Relaxed crystal structures

MnTaF7 (Imma), relaxed in r2SCAN+U:
{"group": "Imma", "cell": {"a": 7.642, "b": 11.716, "c": 6.968}, "sites": [["Mn", "4c", 0.25, 0.25, 0.25], ["Ta", "4a", 0, 0, 0], ["F", "4e", 0, 0.25, 0.3261], ["F", "8h", 0, 0.035, 0.7375], ["F", "16j", 0.1769, 0.1142, 0.0444]]}

MnUF7 (Imma), relaxed in r2SCAN+U:
{"group": "Imma", "cell": {"a": 7.748, "b": 12.224, "c": 7.359}, "sites": [["Mn", "4c", 0.25, 0.25, 0.25], ["U", "4a", 0, 0, 0], ["F", "4e", 0, 0.25, 0.3125], ["F", "8h", 0, 0.0429, 0.7357], ["F", "16j", 0.1896, 0.1207, 0.0575]]}

MnPaF7 (Imma), relaxed in r2SCAN+U:
{"group": "Imma", "cell": {"a": 7.791, "b": 12.322, "c": 7.412}, "sites": [["Mn", "4c", 0.25, 0.25, 0.25], ["Pa", "4a", 0, 0, 0], ["F", "4e", 0, 0.25, 0.3081], ["F", "8h", 0, 0.0431, 0.7346], ["F", "16j", 0.1905, 0.1207, 0.0572]]}

Be2MnF6 (I4/mmm), relaxed in r2SCAN+U:
{"group": "I4/mmm", "cell": {"a": 9.268, "c": 9.835}, "sites": [["Mn", "4d", 0, 0.5, 0.25], ["Be", "8i", 0.2328, 0, 0], ["F", "8h", 0.1369, 0.1369, 0], ["F", "16n", 0, 0.3283, 0.1284]]}

MnNpF7 (Imma), relaxed in r2SCAN+U:
{"group": "Imma", "cell": {"a": 7.567, "b": 12.056, "c": 7.458}, "sites": [["Mn", "4c", 0.25, 0.25, 0.25], ["Np", "4a", 0, 0, 0], ["F", "4e", 0, 0.25, 0.3122], ["F", "8h", 0, 0.0422, 0.7397], ["F", "16j", 0.1934, 0.1256, 0.0643]]}
